Relaxed structures from a DFT study of an ordered monolayer of the amine C18H39N (R-NH2 → RNH2*, R = octadecyl) on bare Cu(100)

They can include metastable forms, forms that only their symmetry keeps from distorting, and reference structures, such as a clean host or a free molecule. Many lattices were held, and may come from another functional. Learned potentials proposed many of the starting structures, and made any amorphous part.

A slab (36 C, 24 Cu, 78 H and 2 N atoms), relaxed in rev-vdW-DF2 with the first 12 atoms held:
140
Lattice="2.5175 7.5525 0 -5.035 0 0 0 0 48" pbc="T T F"
Cu -3.776 1.259 1
Cu -1.259 1.259 1
Cu -1.259 3.776 1
Cu 1.259 3.776 1
Cu -1.259 6.294 1
Cu 1.259 6.294 1
Cu -2.518 0 2.78
Cu 0 0 2.78
Cu -2.518 2.518 2.78
Cu 0 2.518 2.78
Cu -2.517 5.035 2.78
Cu 0 5.035 2.78
Cu -3.809 1.243 4.618
Cu -1.258 1.246 4.626
Cu -3.745 3.793 4.627
Cu -1.258 3.79 4.625
Cu -1.291 6.289 4.657
Cu 1.294 6.3 4.664
Cu -2.527 2.454 6.374
Cu 0.004 2.575 6.385
Cu 0.054 5.061 6.38
Cu -0.057 7.534 6.374
Cu -0.067 0.042 6.57
Cu -2.478 5.005 6.569
H -1.413 3.707 8.438
N -0.043 0.323 8.726
N -1.988 4.539 8.656
H 0.378 1.26 8.767
H -3.648 3.386 9.097
H -1.341 5.233 9.052
H 0.632 6.956 9.068
H -1.864 7.215 9.086
H -1.883 1.156 9.24
C -1.303 0.248 9.489
C -3.085 4.212 9.574
H 1.25 5.066 9.589
C -1.142 0.077 11
H -2.053 2.94 11.001
C -2.691 3.845 11.002
H 2.032 6.761 11.199
H -0.493 6.571 11.254
H -0.621 0.954 11.429
H 0.502 2.8 11.404
H -2.075 4.652 11.446
H -3.123 0.753 11.566
C 0.042 7.422 11.722
H 0.453 4.519 11.781
C 1.096 3.621 11.851
C 0.195 7.152 13.222
C -3.681 3.316 13.324
H -3.062 2.405 13.422
H 0.833 6.261 13.37
H -1.685 6.113 13.481
H -0.536 2.323 13.646
H -1.773 0.439 13.692
H -4.289 0.293 13.804
H -3.086 4.135 13.774
H -0.568 4.055 13.973
C -1.134 6.953 13.95
C 0.051 3.146 14.101
C -0.975 6.68 15.447
C 0.239 2.868 15.589
H -0.351 5.778 15.595
H -4.183 1.956 15.726
H -2.872 5.674 15.718
H -1.665 1.885 15.867
H -0.409 7.511 15.912
H 0.821 3.691 16.049
H 2.109 7.409 16.031
H -1.699 3.62 16.178
C -2.304 6.506 16.181
C -1.086 2.71 16.328
C -2.148 6.241 17.679
C -0.928 2.445 17.823
H -1.532 5.334 17.833
H 0.981 5.252 17.95
H -0.318 1.534 17.974
H -2.839 1.468 18.085
H -1.575 7.069 18.14
H -0.351 3.27 18.285
H 0.939 6.989 18.255
H -2.871 3.204 18.395
C 1.554 6.082 18.41
C -2.261 2.292 18.549
C 1.704 5.821 19.91
C -2.111 2.026 20.044
H -2.719 4.913 20.068
H -1.502 1.115 20.199
H -0.206 4.84 20.174
H -4.023 1.051 20.303
H -2.757 6.649 20.371
H -1.534 2.851 20.509
H -0.242 6.577 20.48
H -4.055 2.787 20.611
C 0.369 5.667 20.637
C -3.446 1.876 20.767
C 0.515 5.406 22.136
C -3.299 1.611 22.264
H 1.124 4.495 22.295
H -2.692 0.699 22.419
H -1.398 4.43 22.394
H -0.177 0.639 22.523
H 1.09 6.232 22.598
H -2.721 2.435 22.727
H -1.431 6.167 22.699
H -0.206 2.376 22.828
C -0.823 5.256 22.858
C 0.4 1.464 22.986
C -0.684 4.993 24.358
C -4.489 1.202 24.484
H -0.076 4.084 24.519
H -3.883 0.29 24.642
H -2.598 4.019 24.598
H -1.366 0.227 24.736
H -0.112 5.82 24.823
H -3.913 2.026 24.946
H -2.633 5.754 24.906
H -1.401 1.964 25.034
C -2.027 4.842 25.07
C -0.793 1.054 25.201
C -1.909 4.578 26.571
C -0.669 0.798 26.703
H -1.307 3.665 26.742
H -3.827 3.609 26.78
H -0.065 7.375 26.917
H 2.455 7.441 26.875
H -1.343 5.402 27.049
H 1.174 5.343 27.082
H -2.623 1.557 27.213
H -0.107 1.626 27.176
C -3.264 4.431 27.261
C -2.022 0.648 27.395
C -3.154 4.171 28.762
C -1.909 0.392 28.896
H -2.611 3.235 28.966
H 1.149 7.007 29.099
H 0.889 4.092 29.235
H -2.607 4.984 29.266
H -2.899 0.318 29.372
H -1.356 1.205 29.396

A slab (36 C, 24 Cu, 78 H and 2 N atoms), relaxed in rev-vdW-DF2 with the first 12 atoms held:
140
Lattice="5.035 0 0 0 7.5525 0 0 0 48" pbc="T T F"
Cu 1.259 1.259 1
Cu 3.776 1.259 1
Cu 1.259 3.776 1
Cu 3.776 3.776 1
Cu 1.259 6.294 1
Cu 3.776 6.294 1
Cu 0 0 2.78
Cu 2.518 0 2.78
Cu 0 2.518 2.78
Cu 2.518 2.518 2.78
Cu 0 5.035 2.78
Cu 2.518 5.035 2.78
Cu 1.277 1.268 4.629
Cu 3.762 1.266 4.621
Cu 1.257 3.779 4.649
Cu 3.775 3.776 4.648
Cu 1.245 6.289 4.621
Cu 3.796 6.287 4.628
Cu 0.004 0.042 6.404
Cu 5.033 2.512 6.365
Cu 2.518 5.045 6.363
Cu 2.522 7.514 6.404
Cu 2.498 2.497 6.541
Cu 5.018 5.06 6.542
H 3.734 2.057 8.731
N 2.79 2.462 8.696
N 0.273 5.109 8.701
H 1.214 5.52 8.733
H 2.864 3.461 8.919
H 0.353 4.112 8.932
H 0.836 1.874 9.162
H 3.351 5.692 9.16
H 2.077 0.684 9.526
H 4.587 6.888 9.523
C 1.854 1.765 9.593
C 4.367 5.807 9.592
C 1.871 2.261 11.037
H 1.683 3.354 11.038
H 4.196 4.223 11.042
C 4.384 5.316 11.038
H 4.883 1.61 11.415
H 2.36 5.97 11.413
H 2.88 2.125 11.472
H 0.357 5.454 11.473
C 0.832 1.574 11.924
C 3.344 6.006 11.922
H 1.081 0.501 12.029
H 3.595 7.08 12.023
H 0.453 3.288 13.186
H 2.957 4.299 13.192
C 0.711 2.217 13.307
C 3.221 5.369 13.307
H 3.731 1.543 13.7
H 1.21 6.056 13.7
H 1.699 2.199 13.807
H 4.21 5.383 13.807
C 4.713 1.549 14.213
C 2.192 6.047 14.212
H 4.984 0.486 14.363
H 2.469 7.11 14.356
H 4.29 3.298 15.418
H 1.762 4.309 15.428
C 4.569 2.237 15.571
C 2.045 5.369 15.575
H 2.559 1.554 15.982
H 0.039 6.063 15.982
H 0.518 2.254 16.079
H 3.03 5.351 16.083
C 3.544 1.57 16.489
C 1.024 6.046 16.488
H 3.823 0.51 16.644
H 1.307 7.107 16.635
H 3.122 3.321 17.691
H 0.593 4.307 17.704
C 3.404 2.261 17.845
C 0.88 5.367 17.85
H 1.398 1.574 18.264
H 4.39 2.281 18.35
H 3.912 6.066 18.265
H 1.866 5.347 18.354
C 2.384 1.593 18.767
C 4.9 6.047 18.767
H 2.667 0.533 18.92
H 0.151 7.107 18.911
H 1.964 3.342 19.973
H 4.476 4.31 19.988
C 2.247 2.282 20.125
C 4.761 5.37 20.131
H 0.242 1.591 20.544
H 2.757 6.066 20.548
H 3.233 2.3 20.627
H 0.713 5.354 20.632
C 1.229 1.611 21.047
C 3.746 6.051 21.048
H 1.513 0.552 21.199
H 4.03 7.111 21.189
H 0.805 3.358 22.254
H 3.327 4.315 22.273
C 1.09 2.3 22.404
C 3.611 5.376 22.413
H 4.123 1.604 22.827
H 1.609 6.073 22.831
H 2.077 2.32 22.905
H 4.599 5.361 22.912
C 0.077 1.623 23.326
C 2.598 6.057 23.331
H 0.363 0.564 23.47
H 2.883 7.117 23.47
H 4.691 3.36 24.551
H 2.179 4.325 24.563
C 4.975 2.3 24.69
C 2.459 5.387 24.698
H 2.969 1.614 25.099
H 0.45 6.068 25.1
H 0.926 2.313 25.193
H 3.444 5.379 25.203
C 3.957 1.612 25.599
C 1.437 6.074 25.602
H 4.234 0.547 25.716
H 1.71 7.141 25.717
H 3.552 3.32 26.872
H 1.033 4.37 26.879
C 3.822 2.252 26.981
C 1.301 5.439 26.986
H 1.805 1.596 27.355
H 4.318 6.095 27.355
H 4.803 2.238 27.493
H 2.281 5.456 27.499
H 3.041 0.48 27.936
C 2.787 1.553 27.861
C 0.263 6.138 27.864
H 0.517 7.211 27.939
H 2.4 3.219 29.217
H 4.908 4.471 29.218
C 2.671 2.152 29.261
C 0.143 5.538 29.263
H 3.627 2.073 29.804
H 1.097 5.618 29.81
H 1.905 1.636 29.861
H 4.409 6.053 29.86

A slab (36 C, 24 Cu, 78 H and 2 N atoms), relaxed in rev-vdW-DF2 with the first 12 atoms held:
140
Lattice="-5.035 5.035 0 -2.5175 -5.035 0 0 0 48" pbc="T T F"
Cu -3.776 -1.259 1
Cu -1.259 -1.259 1
Cu -6.294 1.259 1
Cu -3.776 1.259 1
Cu -1.259 1.259 1
Cu -3.776 3.776 1
Cu -2.518 -2.517 2.78
Cu -5.035 0 2.78
Cu -2.518 0 2.78
Cu 0 0 2.78
Cu -5.035 2.518 2.78
Cu -2.518 2.518 2.78
Cu -3.76 -1.249 4.633
Cu -1.28 -1.242 4.636
Cu -3.758 1.238 4.634
Cu -1.283 1.244 4.639
Cu -6.293 1.267 4.592
Cu -3.782 3.767 4.596
Cu -2.52 -2.566 6.391
Cu -5.042 -2.478 6.404
Cu -7.535 -0.016 6.383
Cu -5.06 0.016 6.381
Cu -5.034 2.512 6.398
Cu -2.524 0.012 6.595
N -2.538 -0.222 8.658
H -3.266 -0.928 8.828
H -5.944 0.302 8.789
H -1.618 -0.633 8.914
H -4.68 3.42 8.889
H -3.685 1.43 9.263
H -1.932 1.665 9.302
C -2.736 0.942 9.54
N -4.837 4.088 9.661
C -6.173 -0.09 9.8
H -5.28 -0.663 10.133
H -2.255 -3.387 10.417
H -4.985 3.538 10.511
H -5.533 1.754 10.626
C -6.398 1.081 10.748
C -2.703 0.577 11.025
H -1.785 -0.004 11.224
H -3.552 -0.095 11.26
H -4.4 -2.584 11.72
H -3.647 2.394 11.734
C -2.743 1.791 11.947
C -6.507 0.739 12.236
H -7.403 0.118 12.434
H -5.636 0.122 12.53
H -5.697 2.647 12.847
H -2.424 -2.45 12.865
C -1.52 -3.039 13.111
C -2.727 1.428 13.43
H -3.581 0.758 13.655
H -1.816 0.841 13.657
H -4.483 -1.688 14.07
H -3.725 3.211 14.133
C -2.79 2.655 14.337
C -6.513 1.726 14.616
H -2.315 -3.978 14.899
H -5.588 1.169 14.862
H -0.723 -1.351 15.145
H -2.481 -1.491 15.234
C -1.541 -2.032 15.457
C -2.71 2.337 15.828
H -4.283 -3.236 16.042
H -3.524 1.638 16.105
H -4.514 -0.738 16.389
H -6.267 -0.923 16.494
C -5.311 -1.445 16.697
C -1.44 -2.276 16.964
H -5.524 2.24 17.189
H -2.243 -2.972 17.279
H -0.733 -0.293 17.469
H -2.484 -0.48 17.578
C -1.528 -0.994 17.794
C -5.19 -1.713 18.195
H -4.233 -2.228 18.403
H -3.468 2.618 18.511
H -4.485 0.267 18.702
H -6.236 0.075 18.82
C -5.277 -0.437 19.03
C -1.405 -1.227 19.3
H -5.483 3.294 19.516
H -2.2 -1.926 19.63
H -3.213 -4.278 19.793
H -2.446 0.57 19.911
C -1.488 0.058 20.125
C -5.148 -0.674 20.533
H -4.189 -1.185 20.747
H -5.94 -1.375 20.864
H -4.442 1.312 21.019
H -6.194 1.122 21.136
C -5.235 0.612 21.352
C -1.359 -0.172 21.631
H -0.401 -0.683 21.845
H -2.152 -0.872 21.964
H -3.169 -3.22 22.124
H -2.403 1.624 22.243
C -1.444 1.114 22.455
C -5.107 0.385 22.857
H -4.15 -0.126 23.073
H -5.901 -0.313 23.19
H -4.398 2.371 23.343
H -6.15 2.185 23.458
C -5.192 1.673 23.675
C -1.315 0.879 23.96
H -2.875 -4.668 24.173
H -2.108 0.177 24.289
H -3.121 -2.176 24.47
H -4.874 -2.359 24.572
C -3.92 -2.875 24.79
C -5.068 1.444 25.18
H -4.112 0.928 25.397
H -5.865 0.748 25.511
H -4.35 3.425 25.67
H -1.068 -1.787 25.773
C -5.15 2.732 25.998
C -3.805 -3.121 26.294
H -2.854 -3.646 26.508
H -2.09 1.221 26.613
H -3.069 -1.154 26.818
H -4.824 -1.312 26.912
C -3.878 -1.844 27.13
C -5.039 2.507 27.505
H -4.089 1.989 27.733
H -5.842 1.816 27.831
H -6.822 -0.56 28.006
H -1.025 -0.707 28.057
C -5.124 3.799 28.316
C -3.773 -2.093 28.636
H -2.837 -2.643 28.849
H -4.594 -2.765 28.95
H -2.984 -0.136 29.189
H -4.754 -0.254 29.285
C -3.817 -0.807 29.46
C -5.063 3.571 29.826
H -4.128 3.064 30.115
H -5.901 2.939 30.165
H -5.115 4.521 30.382
H -3.743 -1.011 30.539

A slab (36 C, 28 Cu, 78 H and 2 N atoms), relaxed in rev-vdW-DF2 with the first 14 atoms held:
144
Lattice="-7.5525 2.5175 0 -2.5175 -5.035 0 0 0 48" pbc="T T F"
Cu -3.776 -3.776 1
Cu -8.811 -1.259 1
Cu -6.294 -1.259 1
Cu -3.776 -1.259 1
Cu -1.259 -1.259 1
Cu -6.294 1.259 1
Cu -3.776 1.259 1
Cu -7.553 -2.517 2.78
Cu -5.035 -2.518 2.78
Cu -2.518 -2.518 2.78
Cu -7.553 0 2.78
Cu -5.035 0 2.78
Cu -2.518 0 2.78
Cu 0 0 2.78
Cu -3.795 -3.765 4.628
Cu -6.281 -3.748 4.636
Cu -3.797 -1.276 4.624
Cu -1.24 -1.275 4.635
Cu -8.791 -1.247 4.633
Cu -6.313 1.236 4.637
Cu -6.3 -1.258 4.68
Cu -2.539 -4.993 6.4
Cu -7.616 -2.537 6.422
Cu -2.514 -2.521 6.393
Cu -4.985 0.019 6.386
Cu -2.508 -0.046 6.388
Cu -5.09 -2.51 6.569
Cu -7.542 -0.025 6.606
H -6.683 1.235 8.568
H -3.908 -3.115 8.665
N -4.858 -2.715 8.693
N -7.22 0.372 8.738
H -3.345 0.507 8.832
H -1.623 -1.477 8.987
H -4.776 -1.79 9.13
H -6.569 -0.31 9.144
C -5.763 -3.608 9.443
H -6.768 -3.145 9.452
H -8.878 -1.477 9.544
C -8.378 0.616 9.627
C -8.854 -0.667 10.302
H -0.583 -1.149 10.405
H -2.347 -3.035 10.627
H -4.2 -4.193 10.79
C -5.279 -3.954 10.848
H -3.396 -0.98 10.782
H -6.972 -1.252 11.252
H -5.364 -3.073 11.513
C -8.031 -1.075 11.529
C -3.475 -0.118 11.474
H -4.557 0.089 11.589
H -5.978 1.842 11.561
C -8.585 -2.317 12.233
H -8.019 -0.229 12.245
H -9.672 -2.176 12.402
H -1.776 -0.632 12.697
H -3.294 -2.62 12.754
C -2.869 -0.5 12.825
H -6.826 -2.745 13.429
C -3.445 -1.769 13.446
H -2.988 0.344 13.532
C -7.917 -2.622 13.576
H -4.542 -1.665 13.565
H -5.822 0.288 13.61
H -8.034 -1.747 14.246
C -5.963 1.169 14.267
H -7.06 1.283 14.384
H -3.171 -4.236 14.737
H -1.718 -2.187 14.676
C -2.817 -2.101 14.798
C -3.353 -3.387 15.425
H -4.454 -3.314 15.53
H -2.976 -1.257 15.496
H -4.241 0.8 15.529
H -5.708 -1.25 15.629
C -5.341 0.885 15.636
C -5.881 -0.384 16.299
H -5.512 1.751 16.305
H -6.982 -0.302 16.405
H -9.186 -1.246 16.682
H -0.554 -0.796 16.739
C -2.735 -3.694 16.787
C -0.746 0.056 17.42
H -2.917 -2.844 17.473
H -1.848 0.122 17.517
H -5.602 -2.812 17.635
H -4.163 -0.741 17.567
C -5.265 -0.673 17.668
C -5.79 -1.957 18.313
H -5.452 0.182 18.345
H -6.891 -1.891 18.415
H -9.104 -2.818 18.693
H -8.019 0.14 18.745
C -0.137 -0.238 18.789
C -8.214 0.993 19.424
H -2.848 -4.421 19.469
H -1.764 -1.462 19.52
H -4.073 -2.311 19.582
H -2.982 0.644 19.643
C -5.175 -2.25 19.682
C -5.695 -3.538 20.322
H -6.797 -3.478 20.421
H -5.367 -1.398 20.362
H -6.502 0.642 20.699
H -7.931 -1.438 20.758
C -7.605 0.703 20.795
C -8.129 -0.582 21.433
H -1.68 -3.037 21.524
H -7.8 1.557 21.472
H -3.979 -3.885 21.595
C -5.082 -3.827 21.693
H -2.887 -0.935 21.663
C -3.083 -0.078 22.336
H -5.278 -2.973 22.37
H -4.186 -0.018 22.434
H -6.424 -0.932 22.719
H -7.864 -3.004 22.776
C -7.527 -0.866 22.808
C -8.062 -2.146 23.448
H -9.165 -2.077 23.53
H -7.723 -0.008 23.479
H -1.37 -0.432 23.608
H -2.837 -2.493 23.709
C -2.471 -0.356 23.709
C -3.006 -1.624 24.375
H -2.652 0.511 24.373
H -4.106 -1.54 24.488
H -6.372 -2.506 24.754
C -7.476 -2.439 24.829
H -5.276 0.459 24.78
C -5.504 1.309 25.449
H -7.682 -1.588 25.507
H -6.608 1.371 25.493
H -1.288 -2.021 25.624
C -2.382 -1.903 25.743
H -2.826 -4.04 25.795
C -2.963 -3.143 26.421
H -2.523 -1.022 26.394
H -4.045 -3.023 26.596
C -4.953 1.033 26.846
H -3.853 0.955 26.831
H -5.348 0.093 27.262
H -2.487 -3.336 27.395
H -7.735 -3.189 27.543

A slab (36 C, 28 Cu, 78 H and 2 N atoms), relaxed in rev-vdW-DF2 with the first 14 atoms held:
144
Lattice="-7.5525 2.5175 0 -2.5175 -5.035 0 0 0 48" pbc="T T F"
Cu -3.776 -3.776 1
Cu -8.811 -1.259 1
Cu -6.294 -1.259 1
Cu -3.776 -1.259 1
Cu -1.259 -1.259 1
Cu -6.294 1.259 1
Cu -3.776 1.259 1
Cu -7.553 -2.517 2.78
Cu -5.035 -2.518 2.78
Cu -2.518 -2.518 2.78
Cu -7.553 0 2.78
Cu -5.035 0 2.78
Cu -2.518 0 2.78
Cu 0 0 2.78
Cu -8.808 -1.262 4.61
Cu -1.26 -1.254 4.606
Cu -6.289 1.252 4.616
Cu -6.276 -3.754 4.667
Cu -3.797 -3.757 4.653
Cu -6.281 -1.277 4.665
Cu -3.805 -1.269 4.652
Cu -7.597 -2.496 6.432
Cu -2.481 -2.529 6.386
Cu -7.546 0.011 6.428
Cu -5.042 0.043 6.421
Cu -2.52 -0.049 6.409
Cu -0.019 -0.009 6.415
Cu -5.025 -2.514 6.642
H -2.03 -3.485 8.534
N -4.984 -2.562 8.742
H -2.725 0.404 8.931
H -3.997 -2.554 9.059
H -5.41 -1.681 9.053
H -4.212 1.347 9.09
C -5.664 -3.711 9.386
N -2.113 -3.478 9.567
H -8.037 0.339 9.74
H -2.371 -4.444 9.805
H -7.568 -1.373 9.78
C -8.341 -0.651 10.128
C -5.517 -3.771 10.903
H -3.253 -0.885 10.967
H -4.441 -3.753 11.16
H -4.739 0.023 11.289
H -5.959 -2.864 11.361
C -3.648 0.008 11.491
C -8.359 -0.646 11.654
H -8.328 -2.813 11.754
H -1.444 -2.336 12.018
H -7.333 -0.435 12.012
H -2.37 -4.619 12.054
C -8.842 -1.968 12.258
H -3.657 -2.29 13.02
C -3.402 -0.141 12.992
H -2.308 -0.142 13.175
H -5.108 -1.391 13.479
H -3.793 0.747 13.526
C -4.005 -1.41 13.596
C -8.608 -2.074 13.765
H -6.248 0.805 13.793
H -7.52 -2.009 13.968
H -7.74 1.64 14.238
H -9.062 -1.202 14.276
C -6.639 1.668 14.367
H -3.871 -3.755 15.064
C -3.647 -1.602 15.069
H -2.543 -1.6 15.175
H -5.31 -2.885 15.606
C -4.204 -2.891 15.674
H -4.005 -0.733 15.656
H -6.502 -0.672 15.812
C -6.29 1.481 15.842
H -5.187 1.499 15.957
H -9.184 -2.693 16.428
H -7.942 0.184 16.373
C -6.835 0.181 16.434
C -3.782 -3.11 17.127
H -1.504 -0.227 17.098
H -2.675 -3.117 17.186
C -4.327 -4.405 17.731
H -4.109 -2.249 17.742
H -2.917 0.647 17.701
H -6.654 -2.203 17.833
C -6.403 -0.053 17.881
H -5.296 -0.066 17.931
C -6.948 -1.351 18.477
H -8.056 -1.327 18.458
H -6.722 0.804 18.506
H -1.609 -1.763 19.124
H -2.754 -4.67 19.192
C -1.345 0.387 19.167
H -4.16 -3.792 19.803
H -2.997 -0.878 19.768
C -1.888 -0.909 19.772
C -6.47 -1.608 19.905
H -5.361 -1.637 19.919
H -4.219 1.279 19.856
H -8.122 -2.871 20.506
C -7.014 -2.903 20.506
H -6.756 -0.754 20.55
H -1.676 -3.315 21.151
C -1.394 -1.168 21.194
H -7.838 1.312 21.194
C -1.94 -2.46 21.803
H -3.048 -2.419 21.812
H -1.665 -0.312 21.841
C -6.516 -3.166 21.927
H -5.408 -3.199 21.925
H -4.273 -0.279 21.881
H -5.648 0.612 22.545
C -4.54 0.575 22.534
H -6.79 -2.312 22.576
C -1.433 -2.727 23.22
H -9.28 -2.353 23.176
H -7.878 -0.255 23.208
H -3.093 -3.967 23.842
C -9.538 -1.497 23.83
H -1.691 -1.87 23.871
H -4.316 -1.834 23.919
H -2.922 0.27 23.939
C -4.03 0.312 23.951
C -4.578 -0.975 24.566
H -5.685 -0.931 24.574
H -4.291 1.171 24.599
C -9.033 -1.776 25.247
H -7.925 -1.82 25.239
H -6.8 1.118 25.172
H -0.623 -0.512 25.834
C -7.069 1.96 25.837
H -1.744 -3.445 25.908
H -4.39 -3.375 25.967
H -2.971 -1.295 25.983
C -4.078 -1.235 25.987
C -4.651 -2.51 26.606
H -5.756 -2.449 26.595
H -4.332 -0.371 26.631
H -5.472 1.62 27.284
C -6.573 1.677 27.254
H -6.968 0.722 27.638
H -9.4 -2.562 27.95
C -4.167 -2.756 28.034
H -3.066 -2.822 28.072
H -4.574 -3.694 28.446
H -4.471 -1.933 28.702

A slab (36 C, 28 Cu, 78 H and 2 N atoms), relaxed in rev-vdW-DF2 with the first 14 atoms held:
144
Lattice="-7.5525 2.5175 0 -2.5175 -5.035 0 0 0 48" pbc="T T F"
Cu -3.776 -3.776 1
Cu -8.811 -1.259 1
Cu -6.294 -1.259 1
Cu -3.776 -1.259 1
Cu -1.259 -1.259 1
Cu -6.294 1.259 1
Cu -3.776 1.259 1
Cu -7.553 -2.517 2.78
Cu -5.035 -2.518 2.78
Cu -2.518 -2.518 2.78
Cu -7.553 0 2.78
Cu -5.035 0 2.78
Cu -2.518 0 2.78
Cu 0 0 2.78
Cu -6.308 -3.762 4.622
Cu -3.751 -3.762 4.633
Cu -6.317 -1.275 4.621
Cu -3.756 -1.275 4.627
Cu -1.273 -1.283 4.64
Cu -6.283 1.287 4.635
Cu -8.812 -1.256 4.691
Cu -5.028 -2.515 6.398
Cu -5.029 -0.054 6.365
Cu -7.502 0.016 6.409
Cu -2.534 0.048 6.381
Cu -0.049 -0.018 6.421
Cu -7.571 -2.498 6.572
Cu -2.524 -2.54 6.61
H -1.652 -1.214 8.475
H -4.724 0.969 8.469
N -7.382 -3.058 8.645
N -2.217 -2.046 8.709
H -9.416 -2.674 8.992
H -6.489 -2.704 9.005
H -4.147 -1.302 9.031
H -1.574 -2.728 9.127
C -8.497 -2.846 9.589
C -3.309 -1.693 9.642
H -4.135 -3.681 9.797
H -6.443 0.125 9.941
H -8.295 -1.918 10.156
H -2.994 -0.878 10.325
C -3.766 -2.883 10.473
C -6.214 1.026 10.548
H -0.72 -0.967 10.947
H -2.895 -3.305 11.013
H -5.755 -2.158 10.971
H -5.285 0.8 11.106
C -4.839 -2.497 11.494
C -7.358 1.308 11.521
H -7.911 -0.749 11.922
H -3.009 0.525 11.892
H -4.491 -1.619 12.073
H -7.12 2.22 12.104
C -5.193 -3.623 12.465
C -7.658 0.167 12.492
H -7.191 -2.938 12.948
H -2.158 -1.781 12.88
H -4.277 -3.941 13.001
H -6.745 -0.081 13.067
C -6.271 -3.247 13.481
C -1.245 -2.024 13.458
H -9.38 -1.545 13.894
H -4.391 -0.241 13.88
H -0.992 -1.102 14.018
H -5.943 -2.356 14.052
C -9.106 -0.626 14.45
C -4.086 0.656 14.454
H -3.591 -2.533 14.865
H -6.105 1.297 14.907
H -8.189 -0.881 15.016
H -3.17 0.362 15.003
C -2.674 -2.794 15.429
C -5.186 1.01 15.455
H -5.801 -1.025 15.859
H -0.758 0.207 15.86
H -7.403 -3.124 16.026
H -2.396 -1.879 15.989
C -2.989 -3.915 16.419
C -5.508 -0.121 16.43
H -5.016 -3.287 16.855
H -7.535 0.502 16.872
H -9.622 -1.665 16.976
H -4.591 -0.402 16.984
C -4.097 -3.562 17.41
C -6.616 0.226 17.425
H -7.22 -1.812 17.835
H -2.188 -0.561 17.828
H -3.806 -2.654 17.976
H -6.326 1.131 17.993
C -6.933 -0.905 18.403
C -1.897 0.347 18.393
H -1.41 -2.805 18.843
H -3.922 0.973 18.838
H -0.977 0.071 18.946
H -6.014 -1.179 18.958
C -8.042 -0.56 19.396
C -3.002 0.698 19.389
H -8.642 -2.597 19.812
H -3.606 -1.338 19.807
H -5.227 -3.43 19.954
H -7.755 0.348 19.964
C -8.354 -1.689 20.377
C -3.315 -0.43 20.371
H -2.833 -3.6 20.826
H -5.344 0.182 20.822
H -7.432 -1.961 20.929
H -2.393 -0.703 20.922
C -9.46 -1.345 21.375
C -4.418 -0.081 21.37
H -4.997 -2.121 21.805
H -7.52 1.65 21.811
H -1.622 -2.949 21.934
H -4.13 0.832 21.928
C -9.756 -2.469 22.367
C -4.715 -1.205 22.362
H -4.24 -4.406 22.819
H -6.752 -0.624 22.814
H -8.829 -2.727 22.915
H -3.788 -1.463 22.91
C -3.307 -4.644 23.367
C -5.819 -0.862 23.361
H -6.351 -2.907 23.829
H -1.32 -1.654 23.836
H -3.034 -3.717 23.908
H -5.546 0.064 23.903
C -6.09 -1.977 24.372
C -1.062 -0.723 24.378
H -8.132 -1.417 24.811
H -3.105 -0.164 24.811
H -5.159 -2.204 24.926
H -7.684 1.569 24.934
C -7.203 -1.645 25.366
C -2.177 -0.392 25.37
H -2.717 -2.451 25.86
H -6.942 -0.717 25.908
H -1.918 0.536 25.913
H -5.228 1.333 25.858
C -7.465 -2.767 26.371
C -2.442 -1.514 26.374
H -6.566 -2.979 26.973
H -1.547 -1.723 26.982
H -8.28 -2.507 27.065
H -3.263 -1.257 27.062

A slab (18 C, 16 Cu, 39 H and 1 N atoms), relaxed in rev-vdW-DF2 with the first 8 atoms held:
74
Lattice="5.035 0 0 0 5.035 0 0 0 48" pbc="T T F"
Cu 1.259 1.259 1
Cu 3.776 1.259 1
Cu 1.259 3.776 1
Cu 3.776 3.776 1
Cu 0 0 2.78
Cu 2.518 0 2.78
Cu 0 2.518 2.78
Cu 2.518 2.518 2.78
Cu 1.266 1.27 4.629
Cu 3.764 1.268 4.632
Cu 1.266 3.762 4.634
Cu 3.765 3.763 4.633
Cu 2.513 0.004 6.372
Cu 5.032 2.509 6.387
Cu 5.032 5.031 6.418
Cu 2.496 2.493 6.572
H 3.594 3.426 8.593
N 2.723 2.88 8.658
H 1.974 3.546 8.891
H 1.002 0.788 9.171
H 3.472 1.024 9.261
C 2.83 1.821 9.68
C 1.466 1.263 10.061
H 0.798 2.101 10.346
H 3.332 2.204 10.592
H 4.746 4.255 10.867
H 2.232 4.472 10.946
C 1.569 0.278 11.227
C 0.228 4.762 11.707
H 4.605 0.568 12.002
H 2.074 0.775 12.079
H 3.508 2.797 12.635
H 1.005 2.937 12.576
C 0.378 3.797 12.884
C 4.089 3.281 13.445
H 0.943 4.299 13.695
H 3.472 4.137 13.782
H 2.384 1.26 14.33
H 4.898 1.446 14.258
C 4.267 2.292 14.596
C 2.949 1.752 15.148
H 4.835 2.779 15.414
H 2.315 2.597 15.481
H 1.257 4.753 16.023
H 3.772 4.961 15.971
C 3.13 0.766 16.301
C 1.813 0.215 16.844
H 3.686 1.261 17.122
H 1.17 1.055 17.173
H 0.127 3.215 17.732
H 2.641 3.427 17.669
C 1.999 4.267 17.999
C 0.685 3.716 18.549
H 2.556 4.765 18.818
H 0.042 4.556 18.878
H 1.517 1.896 19.378
H 4.039 1.682 19.454
C 0.876 2.737 19.707
C 4.6 2.187 20.265
H 1.438 3.239 20.52
H 3.958 3.029 20.59
H 0.394 0.37 21.099
H 2.916 0.168 21.197
C 4.795 1.216 21.428
C 3.485 0.678 22
H 0.329 1.719 22.235
H 2.851 1.525 22.325
H 4.306 3.899 22.844
H 1.773 3.71 22.964
C 3.679 4.749 23.171
C 2.36 4.23 23.739
H 4.252 0.223 23.968
H 1.741 0.024 24.118
H 2.521 3.523 24.569
